Relaxed structures from a DFT study of the etch step (*Si)2(*SiF)SiF + HF(g) → (*Si)(*SiF)SiF2 + *SiH (HF breaking the Si-Si back bond; doped with As; As in place of a subsurface Si, two bonds from the site) on Si(100)-(2×1), with one F on each dimer atom

They can include metastable forms, forms that only their symmetry keeps from distorting, and reference structures, such as a clean host or a free molecule. Many lattices were held, and may come from another functional. Learned potentials proposed many of the starting structures, and made any amorphous part.

A slab (1 As, 9 F, 17 H and 55 Si atoms, net moment 1 μB), relaxed in r2SCAN+rVV10 with the first 32 atoms held:
82
Lattice="10.8715 0 0 0 10.8715 0 0 0 25" pbc="T T F"
H 0.806 0.806 6.004
H 6.24 0.804 6
H 1.912 1.912 6.004
H 7.35 1.914 6
H 3.523 3.523 6.004
H 8.957 3.522 6
H 4.63 4.63 6.004
H 10.068 4.632 6
H 0.804 6.24 6
H 6.241 6.241 6.004
H 1.914 7.35 6
H 7.348 7.348 6.004
H 3.522 8.957 6
H 8.959 8.959 6.004
H 4.632 10.068 6
H 10.066 10.066 6.004
Si 0 0 6.927
Si 5.436 0 6.927
Si 2.718 2.718 6.927
Si 8.154 2.718 6.927
Si 0 5.436 6.927
Si 5.436 5.436 6.927
Si 2.718 8.154 6.927
Si 8.154 8.154 6.927
Si 4.077 1.359 8.286
Si 9.513 1.359 8.286
Si 1.359 4.077 8.286
Si 6.795 4.077 8.286
Si 4.077 6.795 8.286
Si 9.513 6.795 8.286
Si 1.359 9.513 8.286
Si 6.795 9.513 8.286
Si 8.137 0.016 9.641
Si 5.467 2.688 9.636
Si 10.856 2.735 9.64
Si 8.181 5.406 9.637
Si 2.691 5.465 9.638
Si 0.016 8.137 9.64
Si 5.405 8.18 9.638
Si 2.735 10.854 9.641
Si 1.353 1.352 10.925
Si 4.021 4.017 10.884
Si 6.85 6.85 10.891
Si 9.52 9.52 10.926
Si 6.797 1.353 11.062
Si 9.519 4.077 11.06
Si 1.357 6.8 11.06
Si 4.072 9.512 11.06
As 5.433 5.433 12.2
Si 2.703 2.699 12.261
Si 8.171 8.17 12.265
Si 0.003 10.87 12.256
Si 8.163 2.712 12.433
Si 0.003 5.439 12.448
Si 2.71 8.16 12.443
Si 5.433 10.867 12.445
Si 9.571 1.306 13.717
Si 4.014 1.398 13.711
Si 1.407 4.015 13.711
Si 6.763 4.112 13.715
Si 4.108 6.752 13.725
Si 9.473 6.861 13.716
Si 6.857 9.47 13.715
Si 1.303 9.572 13.728
Si 2.209 0.504 14.92
Si 0.502 2.213 14.913
Si 4.928 3.207 14.873
Si 3.225 4.903 14.884
Si 7.662 5.948 14.88
Si 5.961 7.641 14.86
Si 10.372 8.666 14.922
Si 8.664 10.375 14.913
F 2.866 8.17 15.949
F 2.614 0.161 16.435
F 0.117 2.612 16.42
F 5.363 2.842 16.374
F 2.881 5.295 16.402
F 8.014 5.517 16.384
F 5.489 8.003 16.379
F 10.722 8.275 16.436
F 8.259 10.761 16.418
H 3.595 8.186 16.531

A slab (1 As, 9 F, 17 H and 55 Si atoms, net moment 1 μB), relaxed in r2SCAN+rVV10 with the first 32 atoms held:
82
Lattice="10.8715 0 0 0 10.8715 0 0 0 25" pbc="T T F"
H 0.806 0.806 6.004
H 6.24 0.804 6
H 1.912 1.912 6.004
H 7.35 1.914 6
H 3.523 3.523 6.004
H 8.957 3.522 6
H 4.63 4.63 6.004
H 10.068 4.632 6
H 0.804 6.24 6
H 6.241 6.241 6.004
H 1.914 7.35 6
H 7.348 7.348 6.004
H 3.522 8.957 6
H 8.959 8.959 6.004
H 4.632 10.068 6
H 10.066 10.066 6.004
Si 0 0 6.927
Si 5.436 0 6.927
Si 2.718 2.718 6.927
Si 8.154 2.718 6.927
Si 0 5.436 6.927
Si 5.436 5.436 6.927
Si 2.718 8.154 6.927
Si 8.154 8.154 6.927
Si 4.077 1.359 8.286
Si 9.513 1.359 8.286
Si 1.359 4.077 8.286
Si 6.795 4.077 8.286
Si 4.077 6.795 8.286
Si 9.513 6.795 8.286
Si 1.359 9.513 8.286
Si 6.795 9.513 8.286
Si 8.137 0.015 9.64
Si 5.467 2.689 9.638
Si 10.856 2.734 9.64
Si 8.183 5.405 9.637
Si 2.691 5.466 9.637
Si 0.016 8.137 9.641
Si 5.405 8.182 9.637
Si 2.735 10.855 9.641
Si 1.352 1.351 10.925
Si 4.022 4.021 10.887
Si 6.851 6.851 10.884
Si 9.518 9.519 10.925
Si 6.796 1.351 11.059
Si 9.517 4.073 11.058
Si 1.359 6.799 11.058
Si 4.072 9.515 11.061
As 5.436 5.439 12.198
Si 2.703 2.7 12.262
Si 8.168 8.171 12.262
Si 0.003 10.866 12.254
Si 8.159 2.709 12.431
Si 0.003 5.438 12.442
Si 2.71 8.162 12.441
Si 5.434 10.867 12.449
Si 9.567 1.301 13.713
Si 4.011 1.398 13.715
Si 1.399 4.013 13.71
Si 6.76 4.109 13.713
Si 4.119 6.764 13.723
Si 9.473 6.859 13.706
Si 6.853 9.464 13.718
Si 1.299 9.566 13.729
Si 2.206 0.498 14.921
Si 0.497 2.207 14.91
Si 4.923 3.209 14.878
Si 3.228 4.909 14.852
Si 7.666 5.945 14.87
Si 5.966 7.641 14.889
Si 10.364 8.663 14.919
Si 8.658 10.373 14.913
F 2.688 7.988 15.948
F 2.597 0.146 16.434
F 0.112 2.609 16.416
F 5.347 2.859 16.386
F 2.864 5.382 16.372
F 8.033 5.511 16.371
F 5.571 7.964 16.41
F 10.705 8.255 16.433
F 8.266 10.765 16.418
H 2.675 7.23 16.495

A slab (1 As, 9 F, 17 H and 55 Si atoms, net moment 1 μB), relaxed in r2SCAN+rVV10 with the first 32 atoms held:
82
Lattice="10.8715 0 0 0 10.8715 0 0 0 25" pbc="T T F"
H 0.806 0.806 6.004
H 6.24 0.804 6
H 1.912 1.912 6.004
H 7.35 1.914 6
H 3.523 3.523 6.004
H 8.957 3.522 6
H 4.63 4.63 6.004
H 10.068 4.632 6
H 0.804 6.24 6
H 6.241 6.241 6.004
H 1.914 7.35 6
H 7.348 7.348 6.004
H 3.522 8.957 6
H 8.959 8.959 6.004
H 4.632 10.068 6
H 10.066 10.066 6.004
Si 0 0 6.927
Si 5.436 0 6.927
Si 2.718 2.718 6.927
Si 8.154 2.718 6.927
Si 0 5.436 6.927
Si 5.436 5.436 6.927
Si 2.718 8.154 6.927
Si 8.154 8.154 6.927
Si 4.077 1.359 8.286
Si 9.513 1.359 8.286
Si 1.359 4.077 8.286
Si 6.795 4.077 8.286
Si 4.077 6.795 8.286
Si 9.513 6.795 8.286
Si 1.359 9.513 8.286
Si 6.795 9.513 8.286
Si 8.137 0.016 9.641
Si 5.468 2.691 9.637
Si 10.854 2.736 9.641
Si 8.18 5.407 9.638
Si 2.69 5.466 9.638
Si 0.015 8.138 9.641
Si 5.407 8.18 9.639
Si 2.735 10.853 9.638
Si 1.351 1.349 10.919
Si 4.021 4.019 10.886
Si 6.853 6.853 10.891
Si 9.515 9.515 10.928
Si 6.8 1.358 11.06
Si 9.515 4.079 11.062
Si 1.351 6.795 11.06
Si 4.074 9.516 11.06
As 5.435 5.433 12.209
Si 10.868 0.002 12.25
Si 2.7 2.696 12.253
Si 8.176 8.163 12.271
Si 5.438 0.001 12.445
Si 8.158 2.718 12.439
Si 2.709 8.157 12.433
Si 10.866 5.44 12.454
Si 9.57 1.309 13.719
Si 4.017 1.406 13.707
Si 1.399 4.006 13.698
Si 6.763 4.117 13.734
Si 4.111 6.766 13.727
Si 9.473 6.86 13.736
Si 6.858 9.47 13.71
Si 1.301 9.569 13.712
Si 2.215 0.497 14.904
Si 0.51 2.205 14.913
Si 4.918 3.216 14.884
Si 3.214 4.907 14.851
Si 7.655 5.961 14.899
Si 5.956 7.662 14.883
Si 10.371 8.676 14.923
Si 8.659 10.379 14.912
F 0.141 5.513 16.002
F 2.608 0.11 16.411
F 0.156 2.577 16.433
F 5.327 2.855 16.392
F 2.782 5.332 16.365
F 7.979 5.538 16.41
F 5.515 8.027 16.383
F 10.769 8.345 16.442
F 8.26 10.767 16.418
H 0.909 5.524 16.532

A slab (1 As, 9 F, 17 H and 55 Si atoms, net moment 1 μB), relaxed in r2SCAN+rVV10 with the first 32 atoms held:
82
Lattice="10.8715 0 0 0 10.8715 0 0 0 25" pbc="T T F"
H 0.806 0.806 6.004
H 6.24 0.804 6
H 1.912 1.912 6.004
H 7.35 1.914 6
H 3.523 3.523 6.004
H 8.957 3.522 6
H 4.63 4.63 6.004
H 10.068 4.632 6
H 0.804 6.24 6
H 6.241 6.241 6.004
H 1.914 7.35 6
H 7.348 7.348 6.004
H 3.522 8.957 6
H 8.959 8.959 6.004
H 4.632 10.068 6
H 10.066 10.066 6.004
Si 0 0 6.927
Si 5.436 0 6.927
Si 2.718 2.718 6.927
Si 8.154 2.718 6.927
Si 0 5.436 6.927
Si 5.436 5.436 6.927
Si 2.718 8.154 6.927
Si 8.154 8.154 6.927
Si 4.077 1.359 8.286
Si 9.513 1.359 8.286
Si 1.359 4.077 8.286
Si 6.795 4.077 8.286
Si 4.077 6.795 8.286
Si 9.513 6.795 8.286
Si 1.359 9.513 8.286
Si 6.795 9.513 8.286
Si 8.136 0.02 9.639
Si 5.467 2.691 9.637
Si 10.852 2.735 9.641
Si 8.179 5.405 9.639
Si 2.694 5.465 9.637
Si 0.018 8.137 9.64
Si 5.406 8.179 9.639
Si 2.736 10.852 9.64
Si 1.351 1.351 10.919
Si 4.023 4.02 10.889
Si 6.846 6.846 10.894
Si 9.519 9.521 10.919
Si 6.799 1.36 11.062
Si 9.511 4.073 11.063
Si 1.361 6.798 11.058
Si 4.076 9.514 11.062
Si 0 -0.001 12.249
As 5.439 5.425 12.224
Si 2.699 2.698 12.252
Si 8.171 8.174 12.253
Si 5.435 0.005 12.445
Si 0.004 5.435 12.438
Si 2.721 8.152 12.442
Si 8.151 2.719 12.45
Si 9.571 1.304 13.717
Si 4.013 1.411 13.705
Si 1.407 4.012 13.699
Si 4.114 6.753 13.745
Si 9.472 6.861 13.692
Si 6.863 9.476 13.706
Si 1.306 9.567 13.712
Si 6.756 4.108 13.764
Si 2.213 0.5 14.905
Si 0.505 2.211 14.907
Si 4.902 3.206 14.916
Si 3.196 4.913 14.904
Si 7.684 5.958 14.89
Si 5.979 7.656 14.865
Si 10.373 8.658 14.903
Si 8.668 10.37 14.912
F 2.61 0.106 16.409
F 0.125 2.606 16.415
F 5.329 2.745 16.387
F 2.705 5.374 16.36
F 8.146 5.565 16.372
F 5.545 8.038 16.387
F 10.758 8.258 16.409
F 8.271 10.747 16.42
F 5.398 5.469 16.989
H 5.281 6.344 17.286

A slab (1 As, 9 F, 17 H and 55 Si atoms, net moment 1 μB), relaxed in r2SCAN+rVV10 with the first 32 atoms held:
82
Lattice="10.8715 0 0 0 10.8715 0 0 0 25" pbc="T T F"
H 0.806 0.806 6.004
H 6.24 0.804 6
H 1.912 1.912 6.004
H 7.35 1.914 6
H 3.523 3.523 6.004
H 8.957 3.522 6
H 4.63 4.63 6.004
H 10.068 4.632 6
H 0.804 6.24 6
H 6.241 6.241 6.004
H 1.914 7.35 6
H 7.348 7.348 6.004
H 3.522 8.957 6
H 8.959 8.959 6.004
H 4.632 10.068 6
H 10.066 10.066 6.004
Si 0 0 6.927
Si 5.436 0 6.927
Si 2.718 2.718 6.927
Si 8.154 2.718 6.927
Si 0 5.436 6.927
Si 5.436 5.436 6.927
Si 2.718 8.154 6.927
Si 8.154 8.154 6.927
Si 4.077 1.359 8.286
Si 9.513 1.359 8.286
Si 1.359 4.077 8.286
Si 6.795 4.077 8.286
Si 4.077 6.795 8.286
Si 9.513 6.795 8.286
Si 1.359 9.513 8.286
Si 6.795 9.513 8.286
Si 8.138 0.015 9.641
Si 5.468 2.69 9.635
Si 10.855 2.735 9.64
Si 8.181 5.406 9.638
Si 2.689 5.467 9.638
Si 0.015 8.138 9.64
Si 5.407 8.181 9.638
Si 2.735 10.854 9.64
Si 1.354 1.352 10.921
Si 4.023 4.02 10.882
Si 6.853 6.852 10.891
Si 9.516 9.514 10.928
Si 6.797 1.354 11.059
Si 9.52 4.078 11.059
Si 1.351 6.798 11.061
Si 4.073 9.514 11.06
Si 0.001 -0.001 12.249
As 5.432 5.437 12.202
Si 2.705 2.7 12.254
Si 8.177 8.162 12.273
Si 8.159 2.717 12.429
Si 2.71 8.157 12.438
Si 5.436 10.868 12.446
Si 10.869 5.44 12.454
Si 9.562 1.302 13.71
Si 4.015 1.402 13.707
Si 1.414 4.02 13.7
Si 6.76 4.113 13.716
Si 4.107 6.758 13.728
Si 9.467 6.85 13.737
Si 6.856 9.465 13.711
Si 1.298 9.566 13.719
Si 2.209 0.499 14.91
Si 0.506 2.211 14.878
Si 4.923 3.212 14.873
Si 3.222 4.908 14.885
Si 7.645 5.951 14.893
Si 5.95 7.656 14.883
Si 10.369 8.664 14.925
Si 8.66 10.372 14.911
F 10.808 5.319 16.027
F 2.598 0.125 16.421
F 0.108 2.667 16.392
F 5.352 2.845 16.376
F 2.887 5.308 16.402
F 7.952 5.503 16.403
F 5.518 8.023 16.383
F 10.757 8.319 16.441
F 8.27 10.772 16.416
H 10.761 4.542 16.54

A slab (1 As, 9 F, 17 H and 55 Si atoms, net moment 1 μB), relaxed in r2SCAN+rVV10 with the first 32 atoms held:
82
Lattice="10.8715 0 0 0 10.8715 0 0 0 25" pbc="T T F"
H 0.806 0.806 6.004
H 6.24 0.804 6
H 1.912 1.912 6.004
H 7.35 1.914 6
H 3.523 3.523 6.004
H 8.957 3.522 6
H 4.63 4.63 6.004
H 10.068 4.632 6
H 0.804 6.24 6
H 6.241 6.241 6.004
H 1.914 7.35 6
H 7.348 7.348 6.004
H 3.522 8.957 6
H 8.959 8.959 6.004
H 4.632 10.068 6
H 10.066 10.066 6.004
Si 0 0 6.927
Si 5.436 0 6.927
Si 2.718 2.718 6.927
Si 8.154 2.718 6.927
Si 0 5.436 6.927
Si 5.436 5.436 6.927
Si 2.718 8.154 6.927
Si 8.154 8.154 6.927
Si 4.077 1.359 8.286
Si 9.513 1.359 8.286
Si 1.359 4.077 8.286
Si 6.795 4.077 8.286
Si 4.077 6.795 8.286
Si 9.513 6.795 8.286
Si 1.359 9.513 8.286
Si 6.795 9.513 8.286
Si 8.137 0.02 9.64
Si 5.466 2.7 9.637
Si 10.858 2.731 9.632
Si 8.153 5.418 9.63
Si 2.695 5.469 9.638
Si 0.028 8.138 9.639
Si 5.404 8.177 9.646
Si 2.743 10.834 9.648
Si 1.361 1.345 10.91
Si 4.035 4.039 10.892
Si 6.829 6.846 10.919
Si 9.531 9.523 10.912
Si 9.487 4.071 11.011
Si 6.797 1.368 11.057
Si 1.369 6.8 11.069
Si 4.073 9.487 11.094
Si 2.704 2.705 12.226
Si 8.179 8.185 12.243
Si 0.016 10.87 12.248
As 5.419 5.439 12.284
Si 5.43 0.021 12.44
Si 8.173 2.723 12.427
Si 10.813 5.444 12.374
Si 2.727 8.115 12.514
Si 1.31 3.987 13.582
Si 9.6 1.325 13.707
Si 4.004 1.437 13.699
Si 9.476 6.876 13.691
Si 6.907 9.53 13.672
Si 1.317 9.58 13.731
Si 6.815 4.122 13.752
Si 4.177 6.79 13.887
H 2.26 4.926 14.242
Si 2.216 0.526 14.919
Si 0.51 2.241 14.922
Si 7.691 5.999 14.907
Si 6.052 7.768 14.906
Si 10.38 8.672 14.907
Si 8.692 10.402 14.905
Si 5.074 3.09 14.956
Si 3.97 5.109 15.597
F 5.685 2.438 16.291
F 2.618 0.146 16.424
F 0.112 2.659 16.415
F 8.109 5.567 16.39
F 5.662 8.258 16.381
F 10.753 8.262 16.412
F 8.286 10.776 16.409
F 2.647 5.053 16.477
F 5.077 5.588 16.66

A slab (1 As, 9 F, 17 H and 55 Si atoms, net moment 1 μB), relaxed in r2SCAN+rVV10 with the first 32 atoms held:
82
Lattice="10.8715 0 0 0 10.8715 0 0 0 25" pbc="T T F"
H 0.806 0.806 6.004
H 6.24 0.804 6
H 1.912 1.912 6.004
H 7.35 1.914 6
H 3.523 3.523 6.004
H 8.958 3.522 6
H 4.63 4.63 6.004
H 10.068 4.632 6
H 0.804 6.24 6
H 6.241 6.241 6.004
H 7.348 7.348 6.004
H 1.914 7.35 6
H 3.522 8.958 6
H 8.959 8.959 6.004
H 4.632 10.068 6
H 10.066 10.066 6.004
Si 0 0 6.927
Si 5.436 0 6.927
Si 2.718 2.718 6.927
Si 8.154 2.718 6.927
Si 0 5.436 6.927
Si 5.436 5.436 6.927
Si 2.718 8.154 6.927
Si 8.154 8.154 6.927
Si 4.077 1.359 8.286
Si 9.513 1.359 8.286
Si 1.359 4.077 8.286
Si 6.795 4.077 8.286
Si 4.077 6.795 8.286
Si 9.513 6.795 8.286
Si 1.359 9.513 8.286
Si 6.795 9.513 8.286
Si 2.723 0.011 9.632
Si 8.134 0.016 9.64
Si 5.456 2.69 9.638
Si 10.86 2.736 9.649
Si 8.204 5.395 9.643
Si 2.688 5.461 9.638
Si 0.017 8.125 9.639
Si 5.41 8.179 9.63
Si 4.001 4.008 10.894
Si 6.863 6.843 10.873
Si 9.515 9.506 10.911
Si 1.361 1.376 10.952
Si 4.08 9.55 11.011
Si 6.79 1.357 11.057
Si 9.547 4.077 11.092
Si 1.353 6.787 11.068
As 5.444 5.44 12.162
Si 10.859 10.865 12.228
Si 2.705 2.715 12.328
Si 8.173 8.155 12.261
Si 8.141 2.72 12.429
Si 2.701 8.225 12.361
Si 5.431 10.859 12.439
Si 0.044 5.426 12.523
Si 4.163 6.875 13.571
Si 9.512 1.255 13.675
Si 4.011 1.359 13.732
Si 6.734 4.129 13.704
Si 9.458 6.845 13.727
Si 6.836 9.437 13.705
Si 1.283 9.564 13.694
Si 1.404 3.96 13.852
H 3.292 5.792 14.111
Si 2.174 0.468 14.926
Si 0.402 2.123 14.915
Si 7.634 5.946 14.889
Si 5.931 7.643 14.9
Si 10.362 8.656 14.908
Si 8.632 10.345 14.906
Si 5.035 3.076 14.952
Si 3.029 4.212 15.593
F 5.745 2.534 16.288
F 2.568 0.04 16.418
F 10.772 2.486 16.393
F 7.992 5.502 16.388
F 3.125 5.574 16.414
F 5.467 8.018 16.385
F 10.768 8.272 16.411
F 8.248 10.747 16.409
F 2.556 3.159 16.71
